Relaxed surfaces of Ag2SnTeSe2 (Cmc21)

Miller indices refer to the conventional cell with roughly a = 13.0 Å, b = 7.7 Å, c = 7.3 Å. A slab's termination, or an adsorbate's site, needn't be the most stable one. Unless it was free, the lattice is the bulk crystal's, which may come from another functional.

A (110) slab (8 Ag, 8 Se, 4 Sn and 4 Te atoms), relaxed in r2SCAN+rVV10:
24
Lattice="7.1793 0 0 0 7.3502 0 0 0 25.188" pbc="T T F"
Te 2.429 1.342 6.727
Se 6.079 5.987 7.091
Sn 0.093 0.661 7.836
Ag 3.663 6.587 7.925
Ag 0.051 4.753 9.106
Ag 3.458 1.951 9.216
Se 6.107 2.31 9.304
Se 2.651 4.578 9.298
Ag 7.158 1.074 11.382
Sn 3.223 5.851 11.394
Se 2.601 0.943 11.51
Te 6.056 5.822 11.464
Se 6.191 2.031 13.678
Te 2.467 4.502 13.723
Ag 3.568 1.9 13.806
Sn 6.813 4.473 13.794
Se 2.517 0.663 15.884
Se 6.24 5.746 15.89
Ag 7.047 1.022 15.972
Ag 3.64 5.571 16.082
Ag 0.073 3.737 17.263
Sn 3.683 2.313 17.352
Se 2.49 4.336 18.097
Te 6.019 1.631 18.461

A (100) slab (12 Ag, 12 Se, 6 Sn and 6 Te atoms), relaxed in r2SCAN+rVV10 with the first 16 atoms held:
36
Lattice="7.1793 0 0 0 7.4891 0 0 0 31.3963" pbc="T T F"
Ag 3.612 1.146 11.547
Ag 0.022 6.343 11.547
Ag 0.022 2.598 13.525
Ag 3.612 4.891 13.525
Se 2.612 2.48 13.572
Se 6.202 5.01 13.572
Te 6.066 1.285 15.698
Sn 3.269 1.367 15.698
Sn 6.858 6.122 15.698
Te 2.476 6.204 15.698
Se 2.612 2.48 17.824
Se 6.202 5.01 17.824
Ag 0.022 2.598 17.871
Ag 3.612 4.891 17.871
Ag 3.612 1.146 19.85
Ag 0.022 6.343 19.85
Se 6.267 1.501 7.05
Se 2.677 5.988 7.05
Ag 3.954 0.627 7.635
Ag 0.364 6.862 7.635
Te 2.528 2.384 9.295
Sn 6.885 2.419 9.306
Sn 3.295 5.07 9.306
Te 6.118 5.106 9.295
Se 6.213 1.29 11.455
Se 2.624 6.199 11.455
Se 6.213 1.29 19.941
Se 2.624 6.199 19.941
Te 2.528 2.384 22.101
Sn 6.885 2.419 22.09
Sn 3.295 5.07 22.09
Te 6.118 5.106 22.101
Ag 3.954 0.627 23.762
Ag 0.364 6.862 23.762
Se 6.267 1.501 24.346
Se 2.677 5.988 24.346

A (111) slab (12 Ag, 12 Se, 6 Sn and 6 Te atoms), relaxed in r2SCAN+rVV10 with the first 12 atoms held:
36
Lattice="7.4238 0 0 3.5776 9.7373 0 0 0 28.1745" pbc="T T F"
Ag 1.569 0.832 12.045
Te 5.104 4.191 12.04
Ag 2.546 5.029 12.793
Se 6.34 8.402 12.952
Ag 8.778 9.071 13.714
Se 1.476 2.814 13.754
Sn 6.476 3.228 14.294
Se 2.639 6.94 14.58
Sn 5.062 7.522 14.934
Se 5.199 1.352 15.382
Ag 2.761 2.181 15.965
Te 6.434 5.385 16.134
Te 8.464 8.148 7.033
Se 6.196 2.743 7.957
Ag 5.58 5.126 8.398
Ag 6.739 9.487 8.537
Se 4.922 7.486 8.812
Ag 8.109 3.869 9.241
Sn 9.833 7.663 9.267
Se 2.484 1.845 9.784
Sn 4.982 2.083 10.077
Se 8.726 5.856 10.698
Ag 6.181 6.607 10.939
Te 9.964 9.731 11.288
Ag 8.963 6.343 16.865
Te 5.183 9.54 16.956
Ag 6.636 1.032 17.624
Se 2.609 4.113 17.829
Se 8.875 8.456 18.384
Ag 5.153 4.695 18.49
Sn 1.21 2.56 19.2
Sn 6.496 8.56 19.267
Ag 3.296 7.127 19.417
Se 6.214 2.583 19.691
Se 5.518 6.534 20.395
Te 2.742 1.066 20.918

A (010) slab (20 Ag, 20 Se, 10 Sn and 10 Te atoms), relaxed in r2SCAN+rVV10:
60
Lattice="7.2458 0 0 0 12.7805 0 0 0 30.9511" pbc="T T F"
Te 2.392 6.39 7.102
Se 2.767 2.093 7.186
Se 2.767 10.688 7.186
Ag 0.447 2.491 8.167
Sn 7.227 6.39 8.228
Ag 0.447 10.289 8.167
Sn 3.368 0 8.433
Se 5.868 4.294 8.444
Se 5.868 8.487 8.444
Te 6.254 0 8.451
Ag 3.044 4.211 8.704
Ag 3.044 8.569 8.704
Ag 7.201 4.204 10.704
Ag 7.201 8.576 10.704
Te 2.594 0 11.133
Sn 7.006 0 11.141
Se 2.535 4.206 11.261
Se 2.535 8.574 11.261
Se 6.355 2.175 12.25
Sn 3.279 6.39 12.27
Te 6.113 6.39 12.266
Se 6.355 10.606 12.25
Ag 3.767 2.163 12.457
Ag 3.767 10.618 12.457
Ag 0.056 2.232 14.709
Ag 0.056 10.549 14.709
Se 2.672 2.145 14.865
Se 2.672 10.636 14.865
Te 2.55 6.39 14.981
Sn 6.963 6.39 14.954
Sn 3.34 0 15.997
Te 6.173 0 15.97
Se 6.295 4.246 16.087
Se 6.295 8.535 16.087
Ag 3.679 4.158 16.242
Ag 3.679 8.622 16.242
Ag 0.144 4.228 18.494
Ag 0.144 8.553 18.494
Te 2.49 0 18.685
Sn 6.902 0 18.681
Se 2.732 4.216 18.701
Se 2.732 8.565 18.701
Se 6.158 2.184 19.691
Se 6.158 10.597 19.691
Sn 3.383 6.39 19.811
Te 6.217 6.39 19.818
Ag 3.578 2.186 20.247
Ag 3.578 10.594 20.247
Ag 6.667 2.179 22.247
Ag 6.667 10.602 22.247
Se 2.245 2.097 22.508
Te 2.631 6.39 22.5
Sn 6.991 6.39 22.518
Se 2.245 10.684 22.508
Sn 3.604 0 22.723
Ag 4.07 3.899 22.784
Ag 4.07 8.881 22.784
Te 6.014 0 23.849
Se 6.39 4.297 23.765
Se 6.39 8.483 23.765

A (112) slab (16 Ag, 16 Se, 8 Sn and 8 Te atoms), relaxed in r2SCAN+rVV10 with the first 17 atoms held:
48
Lattice="7.4238 0 0 -0.2686 14.8914 0 0 0 26.4155" pbc="T T F"
Ag 2.492 7.159 11.606
Te 1.258 4.653 11.713
Ag 1.085 14.406 11.716
Se 2.37 12.11 11.843
Sn 4.794 12.544 12.366
Ag 6.123 5.2 12.697
Te 6.165 10.134 12.807
Se 5.054 2.793 12.885
Sn 2.63 3.009 13.53
Ag 1.301 10.682 13.79
Se 1.353 0.881 13.95
Se 2.493 8.338 13.943
Ag 6.338 1.476 14.771
Ag 4.932 8.723 14.881
Te 4.836 13.861 14.878
Se 6.216 6.427 15.008
Sn 1.216 6.861 15.531
Se 1.249 12.181 7.368
Sn 0.679 14.629 7.438
Se 2.666 4.655 7.64
Se 6.442 2.791 8.41
Te 4.992 10.314 8.352
Ag 1.841 6.713 8.746
Ag 6.684 12.458 8.977
Ag 4.892 4.718 9.071
Sn 1.355 3.212 9.236
Ag 2.616 11.205 9.364
Te 2.668 0.805 9.628
Se 1.279 8.821 9.918
Sn 6.177 8.806 10.24
Ag 5.217 1.79 10.448
Se 4.985 6.632 10.841
Se 6.026 14.136 10.839
Te 2.399 4.348 15.992
Se 1.281 12.2 15.957
Ag 2.429 14.656 16.002
Sn 6.299 12.289 16.713
Ag 2.599 10.196 16.846
Ag 0.878 2.219 17.016
Ag 4.758 5.513 16.972
Se 5.805 2.886 17.058
Se 5.184 10.068 17.202
Sn 4.62 0.859 17.914
Te 1.543 7.982 18.126
Ag 5.89 7.756 18.192
Se 2.214 0.568 18.484
Te 6.054 13.885 19
Se 3.61 6.684 19.061

A (113) slab (20 Ag, 20 Se, 10 Sn and 10 Te atoms), relaxed in r2SCAN+rVV10 with the first 22 atoms held:
60
Lattice="7.4238 0 0 3.3089 20.8164 0 0 0 25.3718" pbc="T T F"
Se 6.216 1.394 10.727
Ag 4.932 3.683 10.951
Sn 2.362 12.959 11.011
Se 8.508 10.792 11.102
Sn 1.216 1.744 11.31
Te 5.897 20.11 11.379
Te 4.836 8.761 11.728
Ag 6.07 11.255 12.004
Se 9.648 18.163 12.23
Ag 8.456 20.503 12.434
Se 1.207 6.745 12.605
Ag 2.277 9.152 12.784
Se 5.948 16.112 12.991
Ag 4.663 18.401 13.215
Sn 6.208 6.86 13.275
Se 4.93 4.694 13.366
Te 2.319 14.012 13.643
Sn 8.371 16.462 13.575
Te 1.258 2.663 13.993
Ag 2.492 5.157 14.268
Se 6.071 12.065 14.494
Ag 4.878 14.405 14.699
Te 4.526 20.677 6.96
Se 6.264 9.321 7.712
Se 8.273 18.712 7.96
Se 2.633 7.322 8.176
Ag 1.995 1.958 8.316
Sn 5.878 19.028 8.694
Ag 9.831 20.588 8.734
Se 4.672 16.82 8.857
Te 6.247 5.216 9.065
Sn 4.975 7.627 9.095
Ag 8.528 9.146 9.069
Ag 5.478 11.188 9.132
Te 8.558 14.711 9.295
Ag 9.626 17.238 9.645
Ag 1.244 6.151 10.009
Se 2.437 3.636 10.114
Ag 6.239 15.505 10.433
Se 4.862 13.123 10.561
Se 5.036 0.847 14.824
Ag 9.775 19.521 14.972
Se 2.436 10.514 15.062
Ag 6.264 3.236 15.216
Sn 2.634 0.741 15.576
Ag 8.318 12.749 15.643
Ag 8.632 8.405 15.668
Te 5.91 7.955 15.827
Se 4.801 19.3 15.794
Ag 5.68 16.783 16.186
Sn 4.759 10.689 16.274
Te 8.455 17.295 16.27
Ag 4.665 5.565 16.522
Se 2.136 6.159 16.778
Sn 9.581 14.824 17.124
Sn 0.825 4.073 17.249
Se 4.632 14.747 17.382
Se 5.861 3.665 17.796
Te 2.516 2.056 18.042
Se 7.859 13.423 18.121

A (203) slab (20 Ag, 20 Se, 10 Sn and 10 Te atoms), relaxed in r2SCAN+rVV10 with the first 22 atoms held:
60
Lattice="7.5569 0 0 -3.7784 20.4944 0 0 0 26.0868" pbc="T T F"
Se 6.294 2.763 10.979
Te 1.306 11.99 11.237
Ag 2.608 14.449 11.512
Se 2.515 0.807 11.719
Ag 1.171 3.069 11.94
Sn -1.389 12.269 11.974
Se 5.042 10.021 12.109
Te 2.472 19.248 12.367
Ag 4.949 1.213 12.641
Se 1.263 8.065 12.848
Ag 2.608 10.327 13.069
Sn -2.389 19.527 13.104
Se -1.263 17.28 13.239
Te 5.085 6.012 13.496
Ag -1.171 8.471 13.771
Se 2.515 15.324 13.978
Sn 2.389 6.291 14.234
Ag 1.171 17.586 14.199
Se 1.263 4.044 14.368
Te -1.306 13.271 14.626
Ag -2.608 15.73 14.9
Se 5.042 2.088 15.107
Se 2.74 12.358 7.255
Te -1.105 10.373 7.585
Se 0.946 19.61 8.141
Te -2.751 17.746 8.534
Sn 1.4 10.702 8.646
Ag 2.035 14.313 8.62
Ag 4.898 12.22 8.783
Se 2.64 8.524 8.872
Se -1.228 6.722 9.442
Ag 5.123 1.078 9.587
Ag 5.109 9.087 9.613
Sn 2.383 18.197 9.685
Ag -1.162 19.59 9.756
Te 2.467 4.517 9.935
Se 1.048 16.069 10.099
Ag 1.206 6.936 10.4
Se -2.488 14.075 10.607
Sn 5.031 5.01 10.731
Ag -1.537 16.682 10.701
Ag 2.544 2.089 15.36
Sn 1.409 13.523 15.372
Ag 6.371 4.266 15.475
Se 2.746 11.383 15.453
Te -2.67 20.378 15.789
Ag 1.371 9.356 16.24
Se -1.176 9.755 16.185
Sn 5.442 7.455 16.538
Ag -1.1 18.201 16.502
Se 1.378 18.669 16.567
Ag 4.971 12.06 16.727
Sn 6.064 0.635 17.046
Te 2.626 7.043 16.952
Se -0.451 5.864 17.418
Ag 2.217 16.442 17.442
Se -2.703 16.489 17.53
Te 1.168 14.059 18.172
Sn -1.622 14.319 18.15
Se 4.562 12.607 19.214
